Relaxed structures from a DFT study of interstitial F at the coincidence interface of Al3Sc(111) with Ru(0001)

They can include metastable forms and reference structures, such as a clean host or a free molecule. Learned potentials proposed many of the starting structures, and made any amorphous part.

A slab (Al54FRu52Sc18), relaxed in r2SCAN with the first 25 atoms held:
125
Lattice="8.6688 5.0049 0 -8.6688 5.0049 0 0 0 33.41" pbc="T T F"
Ru -1.451 5.388 12.631
Ru 0.715 7.212 12.631
Ru -1.948 8.176 12.631
Ru -0.724 2.643 12.686
Ru -3.372 3.462 12.69
Ru 3.98 3.913 12.686
Ru -5.941 4.21 12.686
Ru 1.166 4.573 12.726
Ru 6.014 5.797 12.69
Ru -3.962 6.317 12.726
Ru 3.343 6.512 12.69
Ru 0.112 9.886 12.726
Ru 1.995 1.92 12.762
Al 3.46 2.649 14.802
Al -2.259 2.723 14.794
Al 0.631 2.825 14.802
Al 4.817 5.203 14.794
Al -6.775 5.292 14.802
Al 3.427 7.845 14.794
Al -0.731 5.261 14.937
Al -2.418 7.616 14.937
Al 0.465 7.899 14.937
Sc -3.725 5.145 14.993
Sc 7.647 5.262 14.993
Sc 2.063 5.365 14.993
Ru -1.111 1.146 6.503
Ru 3.547 2.308 6.501
Ru 0.882 3.063 6.5
Ru -1.789 3.835 6.504
Ru 5.547 4.231 6.504
Ru -4.45 4.615 6.504
Ru 2.883 4.991 6.503
Ru -7.11 5.382 6.5
Ru 0.207 5.763 6.499
Ru -2.447 6.547 6.5
Ru 4.885 6.921 6.505
Ru 2.225 7.691 6.505
Ru -0.44 8.453 6.5
Ru 1.996 1.917 8.514
Ru -0.673 2.674 8.517
Ru -3.346 3.463 8.523
Ru 3.986 3.849 8.519
Ru -5.994 4.233 8.517
Ru 1.317 4.597 8.515
Ru -1.354 5.377 8.507
Ru 6.005 5.769 8.523
Ru -4.012 6.169 8.516
Ru 3.328 6.527 8.523
Ru 0.674 7.295 8.507
Ru -2.001 8.094 8.507
Ru 0.014 9.999 8.514
Ru -1.085 1.122 10.613
Ru 3.532 2.323 10.616
Ru 0.874 3.05 10.616
Ru -1.798 3.832 10.608
Ru 5.547 4.246 10.609
Ru -4.445 4.656 10.613
Ru 2.841 4.984 10.613
Ru -7.094 5.39 10.617
Ru 0.192 5.745 10.581
Ru -2.46 6.573 10.581
Ru 4.884 6.925 10.595
Ru 2.233 7.689 10.608
Ru -0.419 8.455 10.58
Al 0.551 1.098 17.283
Al -3.779 3.57 17.308
Sc -0.881 3.573 17.296
Al 1.999 3.587 17.286
Sc 4.859 3.589 17.293
Al -5.238 6.095 17.283
Al -2.32 6.084 17.319
Al 0.548 6.118 17.317
Al 3.453 6.113 17.308
Al 6.306 6.101 17.306
Al -0.917 8.583 17.317
Sc 2.003 8.619 17.3
Al -0.897 1.932 19.666
Sc 1.991 1.924 19.656
Al -5.235 4.429 19.676
Al -2.331 4.423 19.685
Al 0.55 4.431 19.669
Al 3.441 4.427 19.671
Al 6.316 4.426 19.671
Al -3.788 6.928 19.665
Sc -0.894 6.932 19.667
Al 1.995 6.945 19.683
Sc 4.882 6.934 19.655
Al 0.549 9.435 19.67
Al -2.342 2.767 22.035
Al 0.541 2.768 22.038
Al 3.428 2.763 22.03
Al -0.894 5.264 22.036
Sc 1.993 5.262 22.047
Al 4.881 5.274 22.021
Sc 7.773 5.274 22.028
Al -2.347 7.773 22.013
Al 0.552 7.775 22.039
Al 3.432 7.774 22.033
Al -6.679 5.271 22.051
Sc -3.798 5.276 22.052
Sc 4.879 3.619 24.323
Al 0.534 1.107 24.446
Al -3.777 3.602 24.395
Sc -0.909 3.61 24.386
Al -2.353 6.107 24.41
Al 0.584 6.077 24.437
Al 3.415 6.091 24.429
Al 6.37 6.076 24.43
Al -0.909 8.618 24.376
Sc 1.996 8.614 24.409
Al 1.994 3.609 24.468
Al -5.19 6.089 24.504
Sc -0.884 6.93 26.695
Sc 4.892 6.926 26.694
Al 0.335 9.428 26.704
Al -3.681 7.002 26.776
Al -0.9 1.919 26.889
Sc 2.021 1.879 26.859
Al -5.13 4.353 26.922
Al 0.573 4.445 26.916
Al 3.419 4.44 26.883
Al 6.309 4.445 26.888
Al -2.387 4.459 26.874
Al 2.016 6.91 26.868
F -5.983 5.356 28.166

A slab (Al54FRu52Sc18), relaxed in r2SCAN with the first 25 atoms held:
125
Lattice="8.6688 5.0049 0 -8.6688 5.0049 0 0 0 33.41" pbc="T T F"
Ru -1.451 5.388 12.631
Ru 0.715 7.212 12.631
Ru -1.948 8.176 12.631
Ru -0.724 2.643 12.686
Ru -3.372 3.462 12.69
Ru 3.98 3.913 12.686
Ru -5.941 4.21 12.686
Ru 1.166 4.573 12.726
Ru 6.014 5.797 12.69
Ru -3.962 6.317 12.726
Ru 3.343 6.512 12.69
Ru 0.112 9.886 12.726
Ru 1.995 1.92 12.762
Al 3.46 2.649 14.802
Al -2.259 2.723 14.794
Al 0.631 2.825 14.802
Al 4.817 5.203 14.794
Al -6.775 5.292 14.802
Al 3.427 7.845 14.794
Al -0.731 5.261 14.937
Al -2.418 7.616 14.937
Al 0.465 7.899 14.937
Sc -3.725 5.145 14.993
Sc 7.647 5.262 14.993
Sc 2.063 5.365 14.993
F 1.755 6.16 4.862
Ru -1.109 1.141 6.504
Ru 3.559 2.281 6.498
Ru 0.869 3.014 6.506
Ru -1.807 3.815 6.501
Ru 5.581 4.224 6.501
Ru -4.431 4.637 6.502
Ru 2.835 5.017 6.509
Ru -7.119 5.411 6.497
Ru 0.264 5.789 6.503
Ru -2.48 6.551 6.497
Ru 4.936 6.94 6.509
Ru 2.224 7.631 6.506
Ru -0.489 8.496 6.506
Ru 1.997 1.912 8.513
Ru -0.673 2.676 8.523
Ru -3.343 3.464 8.523
Ru 3.987 3.847 8.499
Ru -5.995 4.232 8.495
Ru 1.308 4.581 8.527
Ru -8.65 4.994 8.519
Ru -1.352 5.379 8.486
Ru 6.001 5.767 8.527
Ru -4.012 6.171 8.517
Ru 3.346 6.529 8.533
Ru 0.665 7.31 8.52
Ru -2.006 8.094 8.508
Ru -1.085 1.121 10.615
Ru 3.531 2.327 10.617
Ru 0.877 3.046 10.618
Ru -1.796 3.84 10.61
Ru 5.541 4.244 10.612
Ru -4.446 4.653 10.612
Ru 2.846 4.982 10.607
Ru -7.088 5.385 10.62
Ru 0.188 5.744 10.575
Ru -2.455 6.572 10.581
Ru 4.886 6.927 10.598
Ru 2.236 7.694 10.602
Ru -0.421 8.458 10.583
Al 0.551 1.097 17.282
Al -3.778 3.568 17.308
Sc -0.881 3.573 17.296
Al 1.999 3.585 17.283
Sc 4.86 3.589 17.297
Al -5.236 6.094 17.283
Al -2.32 6.083 17.319
Al 0.549 6.117 17.319
Al 3.455 6.113 17.308
Al 6.307 6.099 17.31
Al -0.916 8.583 17.319
Sc 2.003 8.619 17.296
Al -0.896 1.93 19.671
Sc 1.993 1.926 19.65
Al -5.235 4.427 19.672
Al -2.332 4.422 19.681
Al 0.55 4.428 19.669
Al 3.439 4.427 19.672
Al 6.316 4.422 19.682
Al -3.787 6.932 19.67
Sc -0.897 6.931 19.668
Al 1.993 6.945 19.682
Sc 4.882 6.931 19.659
Al 0.547 9.435 19.669
Al -2.342 2.763 22.037
Al 0.547 2.763 22.033
Al 3.436 2.763 22.033
Al -6.678 5.266 22.036
Sc -3.79 5.266 22.041
Al -0.898 5.265 22.04
Sc 1.991 5.266 22.042
Al 4.879 5.265 22.04
Sc 7.77 5.268 22.042
Al -2.344 7.768 22.037
Al 0.547 7.769 22.037
Al 3.436 7.769 22.037
Al 0.519 1.083 24.44
Al -3.79 3.63 24.437
Sc -0.9 3.6 24.374
Al 1.988 3.63 24.436
Sc 4.877 3.6 24.375
Al -5.211 6.089 24.439
Al -2.371 6.087 24.442
Al 0.569 6.089 24.441
Al 3.409 6.088 24.441
Al 6.347 6.088 24.441
Al -0.901 8.637 24.438
Sc 1.989 8.606 24.375
Sc 1.987 1.938 26.723
Sc -0.903 6.943 26.724
Sc 4.876 6.943 26.723
Al -0.903 1.909 26.891
Al -5.213 4.454 26.892
Al -2.371 4.454 26.888
Al 0.566 4.455 26.893
Al 3.407 4.455 26.888
Al 6.345 4.454 26.894
Al -3.792 6.914 26.892
Al 1.987 6.915 26.893
Al 0.517 9.46 26.888

A slab (Al54FRu52Sc18), relaxed in r2SCAN with the first 25 atoms held:
125
Lattice="8.6688 5.0049 0 -8.6688 5.0049 0 0 0 33.41" pbc="T T F"
Ru -1.451 5.388 12.631
Ru 0.715 7.212 12.631
Ru -1.948 8.176 12.631
Ru -0.724 2.643 12.686
Ru -3.372 3.462 12.69
Ru 3.98 3.913 12.686
Ru -5.941 4.21 12.686
Ru 1.166 4.573 12.726
Ru 6.014 5.797 12.69
Ru -3.962 6.317 12.726
Ru 3.343 6.512 12.69
Ru 0.112 9.886 12.726
Ru 1.995 1.92 12.762
Al 3.46 2.649 14.802
Al -2.259 2.723 14.794
Al 0.631 2.825 14.802
Al 4.817 5.203 14.794
Al -6.775 5.292 14.802
Al 3.427 7.845 14.794
Al -0.731 5.261 14.937
Al -2.418 7.616 14.937
Al 0.465 7.899 14.937
Sc -3.725 5.145 14.993
Sc 7.647 5.262 14.993
Sc 2.063 5.365 14.993
F 0.021 9.98 4.874
Ru -1.079 1.121 6.503
Ru 3.559 2.318 6.502
Ru 0.901 3.114 6.506
Ru -1.81 3.858 6.501
Ru 5.497 4.222 6.51
Ru -4.422 4.624 6.502
Ru 2.879 4.994 6.508
Ru -7.147 5.368 6.495
Ru 0.209 5.742 6.5
Ru -2.455 6.52 6.498
Ru 4.866 6.931 6.505
Ru 2.262 7.651 6.512
Ru -0.439 8.499 6.498
Ru 2.003 1.916 8.504
Ru -0.68 2.681 8.506
Ru -3.349 3.464 8.525
Ru 3.984 3.848 8.524
Ru -5.988 4.238 8.506
Ru 1.313 4.598 8.521
Ru -1.354 5.374 8.509
Ru 6.001 5.778 8.51
Ru -4.011 6.173 8.517
Ru 3.331 6.529 8.53
Ru 0.666 7.29 8.497
Ru -2.001 8.085 8.496
Ru -8.651 4.995 8.552
Ru -1.093 1.128 10.608
Ru 3.527 2.322 10.617
Ru 0.872 3.045 10.618
Ru -1.794 3.831 10.608
Ru 5.552 4.248 10.609
Ru -4.448 4.655 10.611
Ru 2.841 4.986 10.617
Ru -7.085 5.393 10.615
Ru 0.193 5.749 10.582
Ru -2.46 6.576 10.579
Ru 4.887 6.922 10.596
Ru 2.23 7.693 10.61
Ru -0.422 8.447 10.578
Al 0.551 1.098 17.283
Al -3.778 3.568 17.307
Sc -0.881 3.573 17.297
Al 1.999 3.585 17.283
Sc 4.86 3.589 17.296
Al -5.236 6.094 17.284
Al -2.32 6.083 17.319
Al 0.549 6.118 17.319
Al 3.454 6.113 17.308
Al 6.306 6.1 17.31
Al -0.916 8.584 17.32
Sc 2.003 8.619 17.295
Al -0.897 1.93 19.672
Sc 1.993 1.926 19.651
Al -5.236 4.427 19.672
Al -2.332 4.422 19.681
Al 0.549 4.428 19.669
Al 3.439 4.427 19.672
Al 6.316 4.422 19.682
Al -3.788 6.931 19.669
Sc -0.897 6.931 19.668
Al 1.992 6.945 19.681
Sc 4.882 6.931 19.658
Al 0.546 9.435 19.67
Al -2.343 2.763 22.037
Al 0.547 2.763 22.033
Al 3.435 2.763 22.033
Al -6.679 5.266 22.036
Sc -3.79 5.267 22.041
Al -0.899 5.265 22.04
Sc 1.991 5.266 22.041
Al 4.879 5.265 22.039
Sc 7.769 5.268 22.042
Al -2.344 7.769 22.037
Al 0.547 7.769 22.037
Al 3.436 7.769 22.036
Al 0.519 1.083 24.44
Al -3.79 3.631 24.437
Sc -0.901 3.6 24.374
Al 1.988 3.631 24.436
Sc 4.876 3.6 24.374
Al -5.212 6.089 24.439
Al -2.371 6.088 24.441
Al 0.568 6.089 24.441
Al 3.408 6.089 24.441
Al 6.346 6.088 24.441
Al -0.902 8.638 24.438
Sc 1.988 8.606 24.374
Sc 1.987 1.939 26.722
Sc -0.903 6.944 26.724
Sc 4.875 6.944 26.723
Al -0.903 1.909 26.891
Al -5.213 4.455 26.892
Al -2.372 4.454 26.888
Al 0.566 4.455 26.893
Al 3.406 4.455 26.887
Al 6.344 4.454 26.893
Al -3.792 6.914 26.891
Al 1.986 6.915 26.893
Al 0.516 9.46 26.888

A slab (Al54FRu52Sc18), relaxed in r2SCAN with the first 25 atoms held:
125
Lattice="8.6688 5.0049 0 -8.6688 5.0049 0 0 0 33.41" pbc="T T F"
Ru -1.451 5.388 12.631
Ru 0.715 7.212 12.631
Ru -1.948 8.176 12.631
Ru -0.724 2.643 12.686
Ru -3.372 3.462 12.69
Ru 3.98 3.913 12.686
Ru -5.941 4.21 12.686
Ru 1.166 4.573 12.726
Ru 6.014 5.797 12.69
Ru -3.962 6.317 12.726
Ru 3.343 6.512 12.69
Ru 0.112 9.886 12.726
Ru 1.995 1.92 12.762
Al 3.46 2.649 14.802
Al -2.259 2.723 14.794
Al 0.631 2.825 14.802
Al 4.817 5.203 14.794
Al -6.775 5.292 14.802
Al 3.427 7.845 14.794
Al -0.731 5.261 14.937
Al -2.418 7.616 14.937
Al 0.465 7.899 14.937
Sc -3.725 5.145 14.993
Sc 7.647 5.262 14.993
Sc 2.063 5.365 14.993
F -4.905 3.099 4.865
Ru -1.084 1.135 6.501
Ru 3.537 2.334 6.5
Ru 0.88 3.064 6.501
Ru -1.739 3.853 6.508
Ru 5.56 4.21 6.502
Ru -4.453 4.56 6.505
Ru 2.87 4.942 6.508
Ru -7.151 5.422 6.506
Ru 0.185 5.737 6.496
Ru -2.431 6.566 6.498
Ru 4.841 6.94 6.509
Ru 2.276 7.719 6.511
Ru -0.476 8.461 6.496
Ru 1.999 1.918 8.519
Ru -0.677 2.671 8.521
Ru -3.331 3.463 8.534
Ru 3.985 3.845 8.518
Ru -6.002 4.247 8.529
Ru 1.316 4.599 8.52
Ru -1.354 5.379 8.508
Ru 6.005 5.767 8.504
Ru -4.013 6.169 8.496
Ru 3.32 6.511 8.535
Ru 0.671 7.297 8.484
Ru -2.001 8.094 8.509
Ru 0.009 10 8.515
Ru -1.091 1.12 10.615
Ru 3.536 2.32 10.62
Ru 0.872 3.049 10.619
Ru -1.795 3.833 10.612
Ru 5.545 4.25 10.61
Ru -4.444 4.661 10.609
Ru 2.841 4.981 10.616
Ru -7.097 5.39 10.618
Ru 0.193 5.752 10.581
Ru -2.463 6.57 10.581
Ru 4.886 6.921 10.591
Ru 2.226 7.687 10.602
Ru -0.414 8.455 10.58
Al 0.551 1.097 17.283
Al -3.778 3.569 17.308
Sc -0.881 3.573 17.297
Al 1.999 3.585 17.282
Sc 4.86 3.589 17.296
Al -5.236 6.094 17.283
Al -2.32 6.084 17.319
Al 0.549 6.118 17.318
Al 3.454 6.113 17.308
Al 6.307 6.1 17.309
Al -0.916 8.584 17.319
Sc 2.003 8.619 17.295
Al -0.896 1.93 19.671
Sc 1.993 1.927 19.65
Al -5.235 4.427 19.672
Al -2.332 4.423 19.681
Al 0.549 4.428 19.669
Al 3.439 4.427 19.672
Al 6.316 4.422 19.682
Al -3.787 6.932 19.669
Sc -0.897 6.931 19.668
Al 1.993 6.945 19.681
Sc 4.882 6.931 19.659
Al 0.547 9.435 19.669
Al -2.342 2.763 22.037
Al 0.547 2.763 22.032
Al 3.436 2.764 22.033
Al -6.678 5.267 22.036
Sc -3.79 5.267 22.041
Al -0.899 5.265 22.04
Sc 1.991 5.267 22.041
Al 4.879 5.266 22.039
Sc 7.77 5.268 22.042
Al -2.344 7.769 22.037
Al 0.547 7.77 22.037
Al 3.436 7.769 22.036
Al 0.519 1.083 24.439
Al -3.79 3.631 24.437
Sc -0.9 3.6 24.374
Al 1.988 3.631 24.435
Sc 4.877 3.6 24.374
Al -5.212 6.089 24.439
Al -2.371 6.088 24.441
Al 0.569 6.089 24.441
Al 3.408 6.089 24.441
Al 6.347 6.089 24.441
Al -0.901 8.638 24.438
Sc 1.988 8.607 24.374
Sc 1.987 1.939 26.722
Sc -0.903 6.944 26.724
Sc 4.876 6.944 26.723
Al -0.903 1.91 26.891
Al -5.213 4.455 26.892
Al -2.372 4.455 26.888
Al 0.566 4.455 26.893
Al 3.407 4.455 26.887
Al 6.345 4.454 26.893
Al -3.792 6.914 26.891
Al 1.987 6.916 26.893
Al 0.517 9.46 26.887

A slab (Al54FRu52Sc18), relaxed in r2SCAN with the first 25 atoms held:
125
Lattice="8.6688 5.0049 0 -8.6688 5.0049 0 0 0 33.41" pbc="T T F"
Ru -1.451 5.388 12.631
Ru 0.715 7.212 12.631
Ru -1.948 8.176 12.631
Ru -0.724 2.643 12.686
Ru -3.372 3.462 12.69
Ru 3.98 3.913 12.686
Ru -5.941 4.21 12.686
Ru 1.166 4.573 12.726
Ru 6.014 5.797 12.69
Ru -3.962 6.317 12.726
Ru 3.343 6.512 12.69
Ru 0.112 9.886 12.726
Ru 1.995 1.92 12.762
Al 3.46 2.649 14.802
Al -2.259 2.723 14.794
Al 0.631 2.825 14.802
Al 4.817 5.203 14.794
Al -6.775 5.292 14.802
Al 3.427 7.845 14.794
Al -0.731 5.261 14.937
Al -2.418 7.616 14.937
Al 0.465 7.899 14.937
Sc -3.725 5.145 14.993
Sc 7.647 5.262 14.993
Sc 2.063 5.365 14.993
F -0.467 8.478 4.552
Ru -1.104 1.183 6.51
Ru 3.547 2.306 6.509
Ru 0.877 3.068 6.507
Ru -1.793 3.829 6.502
Ru 5.509 4.236 6.513
Ru -4.441 4.617 6.502
Ru 2.885 4.995 6.51
Ru -7.089 5.413 6.509
Ru 0.225 5.727 6.508
Ru -2.486 6.53 6.508
Ru 4.877 6.929 6.503
Ru 2.258 7.669 6.513
Ru -0.442 8.462 6.484
Ru 1.998 1.919 8.517
Ru -0.678 2.677 8.519
Ru -3.346 3.463 8.527
Ru 3.982 3.852 8.522
Ru -5.989 4.233 8.518
Ru 1.316 4.595 8.518
Ru -1.357 5.373 8.508
Ru 6.003 5.777 8.524
Ru -4.012 6.166 8.518
Ru 3.332 6.528 8.526
Ru 0.668 7.299 8.502
Ru -1.993 8.096 8.501
Ru 0.013 9.994 8.508
Ru -1.083 1.118 10.609
Ru 3.533 2.323 10.621
Ru 0.874 3.049 10.62
Ru -1.796 3.834 10.613
Ru 5.551 4.245 10.605
Ru -4.446 4.657 10.617
Ru 2.839 4.984 10.618
Ru -7.097 5.387 10.613
Ru 0.191 5.749 10.578
Ru -2.457 6.576 10.577
Ru 4.885 6.922 10.6
Ru 2.23 7.69 10.605
Ru -0.418 8.456 10.575
Al 0.551 1.098 17.283
Al -3.779 3.569 17.308
Sc -0.881 3.573 17.297
Al 1.999 3.586 17.283
Sc 4.86 3.589 17.296
Al -5.236 6.094 17.283
Al -2.32 6.084 17.319
Al 0.549 6.118 17.319
Al 3.454 6.114 17.308
Al 6.306 6.1 17.309
Al -0.916 8.584 17.32
Sc 2.003 8.62 17.296
Al -0.896 1.931 19.672
Sc 1.993 1.927 19.65
Al -5.236 4.427 19.672
Al -2.332 4.422 19.682
Al 0.549 4.428 19.669
Al 3.439 4.427 19.672
Al 6.316 4.422 19.682
Al -3.788 6.932 19.669
Sc -0.897 6.931 19.668
Al 1.992 6.945 19.682
Sc 4.882 6.931 19.659
Al 0.546 9.435 19.67
Al -2.343 2.763 22.037
Al 0.547 2.763 22.032
Al 3.435 2.764 22.033
Al -6.679 5.267 22.036
Sc -3.79 5.267 22.041
Al -0.899 5.265 22.04
Sc 1.991 5.267 22.042
Al 4.879 5.266 22.039
Sc 7.769 5.268 22.042
Al -2.344 7.769 22.037
Al 0.547 7.77 22.037
Al 3.436 7.769 22.036
Al 0.519 1.083 24.44
Al -3.79 3.631 24.437
Sc -0.901 3.6 24.374
Al 1.988 3.631 24.436
Sc 4.876 3.6 24.374
Al -5.212 6.089 24.439
Al -2.371 6.088 24.441
Al 0.569 6.089 24.441
Al 3.408 6.089 24.441
Al 6.347 6.089 24.441
Al -0.902 8.638 24.438
Sc 1.988 8.607 24.374
Sc 1.987 1.939 26.722
Sc -0.903 6.944 26.724
Sc 4.876 6.944 26.723
Al -0.903 1.909 26.891
Al -5.213 4.455 26.892
Al -2.372 4.455 26.889
Al 0.566 4.455 26.894
Al 3.406 4.456 26.888
Al 6.345 4.455 26.894
Al -3.792 6.914 26.892
Al 1.987 6.916 26.894
Al 0.517 9.46 26.888

A slab (Al54FRu52Sc18), relaxed in r2SCAN with the first 25 atoms held:
125
Lattice="8.6688 5.0049 0 -8.6688 5.0049 0 0 0 33.41" pbc="T T F"
Ru -1.451 5.388 12.631
Ru 0.715 7.212 12.631
Ru -1.948 8.176 12.631
Ru -0.724 2.643 12.686
Ru -3.372 3.462 12.69
Ru 3.98 3.913 12.686
Ru -5.941 4.21 12.686
Ru 1.166 4.573 12.726
Ru 6.014 5.797 12.69
Ru -3.962 6.317 12.726
Ru 3.343 6.512 12.69
Ru 0.112 9.886 12.726
Ru 1.995 1.92 12.762
Al 3.46 2.649 14.802
Al -2.259 2.723 14.794
Al 0.631 2.825 14.802
Al 4.817 5.203 14.794
Al -6.775 5.292 14.802
Al 3.427 7.845 14.794
Al -0.731 5.261 14.937
Al -2.418 7.616 14.937
Al 0.465 7.899 14.937
Sc -3.725 5.145 14.993
Sc 7.647 5.262 14.993
Sc 2.063 5.365 14.993
F -0.678 2.653 4.871
Ru -1.111 1.185 6.5
Ru 3.577 2.315 6.499
Ru 0.841 3.047 6.5
Ru -1.756 3.811 6.506
Ru 5.54 4.208 6.502
Ru -4.47 4.624 6.503
Ru 2.898 5.001 6.506
Ru -7.073 5.342 6.508
Ru 0.228 5.811 6.507
Ru -2.47 6.573 6.496
Ru 4.83 6.909 6.513
Ru 2.224 7.696 6.51
Ru -0.438 8.433 6.499
Ru 2.004 1.923 8.505
Ru -3.351 3.47 8.513
Ru 3.987 3.851 8.521
Ru -5.991 4.235 8.524
Ru 1.325 4.594 8.505
Ru -1.362 5.384 8.494
Ru 6.005 5.761 8.514
Ru -4.015 6.171 8.518
Ru 3.326 6.527 8.529
Ru 0.672 7.297 8.514
Ru -2 8.092 8.508
Ru 0.008 9.993 8.504
Ru -0.673 2.672 8.555
Ru -1.084 1.115 10.611
Ru 3.53 2.321 10.616
Ru 0.882 3.053 10.614
Ru -1.804 3.839 10.605
Ru 5.549 4.25 10.608
Ru -4.442 4.655 10.614
Ru 2.838 4.985 10.615
Ru -7.097 5.393 10.619
Ru 0.19 5.74 10.581
Ru -2.456 6.573 10.579
Ru 4.889 6.925 10.597
Ru 2.235 7.69 10.612
Ru -0.418 8.46 10.58
Al 0.552 1.096 17.282
Al -3.778 3.568 17.307
Sc -0.881 3.572 17.295
Al 1.999 3.585 17.283
Sc 4.86 3.588 17.297
Al -5.236 6.093 17.283
Al -2.32 6.083 17.319
Al 0.549 6.118 17.319
Al 3.454 6.112 17.308
Al 6.307 6.099 17.31
Al -0.916 8.583 17.319
Sc 2.003 8.618 17.296
Al -0.896 1.93 19.671
Sc 1.993 1.925 19.65
Al -5.235 4.426 19.672
Al -2.332 4.421 19.681
Al 0.55 4.427 19.668
Al 3.439 4.426 19.672
Al 6.316 4.421 19.682
Al -3.788 6.931 19.669
Sc -0.897 6.931 19.668
Al 1.993 6.944 19.682
Sc 4.882 6.93 19.658
Al 0.546 9.434 19.669
Al -2.342 2.762 22.037
Al 0.547 2.762 22.032
Al 3.436 2.763 22.033
Al -6.678 5.266 22.036
Sc -3.79 5.266 22.041
Al -0.899 5.264 22.039
Sc 1.991 5.266 22.041
Al 4.879 5.265 22.039
Sc 7.77 5.267 22.041
Al -2.344 7.768 22.037
Al 0.547 7.769 22.037
Al 3.436 7.768 22.036
Al 0.519 1.082 24.439
Al -3.79 3.63 24.436
Sc -0.9 3.599 24.374
Al 1.988 3.63 24.435
Sc 4.877 3.599 24.374
Al -5.211 6.088 24.439
Al -2.371 6.087 24.441
Al 0.569 6.088 24.441
Al 3.409 6.088 24.441
Al 6.347 6.088 24.44
Al -0.901 8.637 24.438
Sc 1.989 8.606 24.375
Sc 1.987 1.938 26.722
Sc -0.903 6.943 26.724
Sc 4.876 6.943 26.723
Al -0.903 1.909 26.89
Al -5.213 4.454 26.892
Al -2.371 4.454 26.888
Al 0.566 4.454 26.893
Al 3.407 4.455 26.887
Al 6.345 4.454 26.893
Al -3.792 6.913 26.891
Al 1.987 6.915 26.893
Al 0.517 9.46 26.887
